Relaxed crystal structures

Pu2In3Bi3 (Pmmm), relaxed in r2SCAN:
{"group": "Pmmm", "cell": {"a": 4.876, "b": 4.955, "c": 9.169}, "sites": [["Pu", "2q", 0, 0, 0.2539], ["In", "1e", 0, 0.5, 0], ["In", "2t", 0.5, 0.5, 0.2408], ["Bi", "1b", 0.5, 0, 0], ["Bi", "1d", 0.5, 0, 0.5], ["Bi", "1g", 0, 0.5, 0.5]]}

PuInBi2 (P4/mmm), relaxed in r2SCAN:
{"group": "P4/mmm", "cell": {"a": 5.037, "c": 4.46}, "sites": [["Pu", "1a", 0, 0, 0], ["In", "1c", 0.5, 0.5, 0], ["Bi", "2e", 0, 0.5, 0.5]]}

BiNiO4 (I41md), relaxed in r2SCAN:
{"group": "I4_1md", "cell": {"a": 6.732, "c": 6.157}, "sites": [["Bi", "4a", 0, 0, 0], ["Ni", "4a", 0, 0, 0.4936], ["O", "8b", 0, 0.3093, 0.5178], ["O", "8b", 0, 0.3141, 0.9768]]}
